Relaxed surfaces of Y2IrGaW2O12 (P21)

Miller indices refer to the conventional cell with roughly a = 5.2 Å, b = 7.3 Å, c = 11.0 Å, beta = 90.9°. A slab's termination, or an adsorbate's site, needn't be the most stable one. Unless it was free, the lattice is the bulk crystal's, which may come from another functional.

A (103) slab with NH3 added as an adsorbate (6 Ga, 3 H, 6 Ir, 1 N, 72 O, 12 W and 12 Y atoms), relaxed in r2SCAN with the first 34 atoms held:
112
Lattice="7.3487 0 0 0 19.1433 0 0 0 24.1727" pbc="T T F"
O 0.762 2.575 6.413
O 6.547 10.721 6.427
O 3.817 5.395 6.969
O 7.041 5.459 6.96
O 1.946 17.331 7.001
O 4.154 18.838 7.139
O 5.316 7.64 7.221
Y 1.647 4.491 7.285
O 7.169 19.048 7.271
O 1.813 6.818 7.436
O 0.213 15.07 7.373
O 3.495 15.231 7.355
Ir 0.053 17.054 7.503
O 5.574 2.175 7.587
Ga 7.218 7.177 7.652
O 1.673 11.267 7.69
Y 1.82 13.631 7.711
W 3.601 17.162 7.667
W 0.139 1.566 7.776
W 3.687 7.095 7.83
O 5.471 16.668 7.801
W 7.125 10.668 8.033
Ga 3.932 1.326 8.062
O 1.999 1.113 8.235
Y 5.532 4.373 8.2
Y 5.55 14.489 8.252
O 3.183 8.802 8.449
O 0.334 8.902 8.361
Ir 3.531 10.784 8.383
O 6.958 12.645 8.357
O 3.922 12.801 8.494
O 3.41 3.383 8.802
O 0.34 3.496 8.767
O 5.451 10.376 8.903
O 4.069 6.302 9.392
O 6.781 6.384 9.405
O 3.236 17.433 9.405
O 0.529 17.477 9.382
O 7.144 1.187 9.738
O 4.068 1.091 9.918
O 1.852 13.394 9.887
O 0.278 10.922 10.246
O 4.164 14.831 10.198
Y 1.905 0.138 10.302
O 3.354 11.083 10.32
Ir 7.315 12.932 10.339
O 6.89 14.913 10.272
O 5.506 3.486 10.351
Y 1.828 9.288 10.482
W 3.628 13.109 10.535
Ga 0.092 2.995 10.571
W 3.675 3.029 10.679
O 1.728 7.005 10.817
O 5.584 17.188 10.779
O 1.913 2.362 10.896
O 5.403 12.544 10.874
W 7.343 16.52 10.986
W 7.282 6.481 11.128
Ga 3.756 16.576 11.105
Y 5.536 10.229 11.206
Ir 3.637 6.611 11.333
O 6.984 8.427 11.316
O 1.828 16.051 11.321
Y 5.587 0.281 11.364
O 3.219 4.633 11.393
O 0.478 4.734 11.483
O 3.946 8.624 11.452
O 5.522 6.125 11.788
O 0.395 18.448 11.75
O 3.461 18.358 11.936
O 4.203 2.058 12.286
O 6.912 2.11 12.266
O 3.1 13.092 12.258
O 0.405 13.264 12.276
O 1.806 9.175 12.799
O 4.007 16.036 12.899
O 7.079 16.166 12.873
O 0.257 6.735 13.227
O 6.871 10.757 13.202
O 3.275 6.88 13.313
Ir 7.256 8.767 13.348
Y 1.85 5.046 13.395
O 4.014 10.633 13.364
O 5.665 18.428 13.432
Y 1.851 15.179 13.464
W 3.494 8.846 13.649
Ga 0.25 18.209 13.606
W 7.346 12.464 13.829
O 1.785 2.864 13.869
Y 5.496 5.882 13.942
O 5.341 8.255 13.948
W 3.81 17.978 13.889
W 7.268 2.369 14.008
Ga 3.523 12.356 14.017
O 1.897 17.366 14.084
Ir 3.716 2.486 14.164
O 5.49 12.725 14.239
O 7.16 4.295 14.335
O 3.87 4.464 14.304
O 3.484 0.49 14.4
Y 5.313 15.058 14.376
O 0.467 0.691 14.538
O 1.596 11.871 14.512
O 5.608 2.202 14.665
O 3.356 14.065 14.709
O 0.141 14.16 14.699
O 2.943 8.75 15.282
N 0.259 9.146 15.336
O 4.432 16.959 15.252
H 0.701 10.067 15.406
H 0.94 8.513 15.751
H 6.738 9.145 15.862

A (103) slab (6 Ga, 6 Ir, 72 O, 12 W and 12 Y atoms), relaxed in r2SCAN with the first 34 atoms held:
108
Lattice="7.3487 0 0 0 19.1433 0 0 0 24.1727" pbc="T T F"
O 0.762 2.575 6.413
O 6.547 10.721 6.427
O 3.817 5.395 6.969
O 7.041 5.459 6.96
O 1.946 17.331 7.001
O 4.154 18.838 7.139
O 5.316 7.64 7.221
Y 1.647 4.491 7.285
O 7.169 19.048 7.271
O 1.813 6.818 7.436
O 0.213 15.07 7.373
O 3.495 15.231 7.355
Ir 0.053 17.054 7.503
O 5.574 2.175 7.587
Ga 7.218 7.177 7.652
O 1.673 11.267 7.69
Y 1.82 13.631 7.711
W 3.601 17.162 7.667
W 0.139 1.566 7.776
W 3.687 7.095 7.83
O 5.471 16.668 7.801
W 7.125 10.668 8.033
Ga 3.932 1.326 8.062
O 1.999 1.113 8.235
Y 5.532 4.373 8.2
Y 5.55 14.489 8.252
O 3.183 8.802 8.449
O 0.334 8.902 8.361
Ir 3.531 10.784 8.383
O 6.958 12.645 8.357
O 3.922 12.801 8.494
O 3.41 3.383 8.802
O 0.34 3.496 8.767
O 5.451 10.376 8.903
O 4.068 6.296 9.39
O 6.779 6.418 9.414
O 3.239 17.432 9.406
O 0.532 17.472 9.384
O 7.142 1.178 9.737
O 4.072 1.091 9.919
O 1.85 13.392 9.887
O 0.275 10.918 10.244
O 4.163 14.837 10.192
Y 1.91 0.125 10.301
O 5.508 3.488 10.349
O 3.353 11.088 10.319
Ir 7.313 12.927 10.34
O 6.891 14.909 10.272
Y 1.838 9.288 10.461
W 3.625 13.118 10.537
Ga 0.087 2.962 10.562
W 3.674 3.026 10.681
O 1.723 6.989 10.8
O 5.589 17.185 10.781
O 1.915 2.353 10.892
O 5.399 12.548 10.873
W 7.348 16.512 10.993
W 7.298 6.421 11.136
Ga 3.76 16.575 11.11
Y 5.513 10.249 11.213
Ir 3.637 6.61 11.331
O 1.833 16.049 11.324
Y 5.584 0.27 11.37
O 3.217 4.629 11.399
O 7.025 8.449 11.352
O 3.947 8.62 11.427
O 0.487 4.701 11.479
O 5.523 6.146 11.785
O 0.398 18.445 11.753
O 3.466 18.36 11.935
O 4.207 2.065 12.289
O 6.914 2.105 12.267
O 3.106 13.118 12.258
O 0.395 13.24 12.28
O 1.776 9.161 12.769
O 4.013 16.041 12.906
O 7.082 16.153 12.871
O 0.246 6.735 13.18
O 6.855 10.736 13.22
O 3.283 6.891 13.314
Ir 7.204 8.753 13.289
O 4.005 10.635 13.314
Y 1.874 5.048 13.42
O 5.673 18.425 13.437
Y 1.857 15.167 13.474
W 3.449 8.868 13.64
Ga 0.258 18.213 13.61
W 0.011 12.443 13.84
O 1.796 2.869 13.87
W 3.813 17.972 13.897
W 7.274 2.376 14.005
Y 5.493 5.907 13.961
O 5.345 8.27 13.983
Ga 3.542 12.361 14.02
O 1.9 17.364 14.086
Ir 3.726 2.484 14.169
O 5.485 12.721 14.23
O 7.169 4.306 14.319
O 3.886 4.468 14.299
O 3.493 0.49 14.402
O 1.639 11.896 14.45
Y 5.32 15.046 14.386
O 0.479 0.7 14.533
O 5.619 2.207 14.671
O 0.141 14.142 14.702
O 3.364 14.077 14.713
O 2.867 8.809 15.245
O 4.435 16.963 15.26
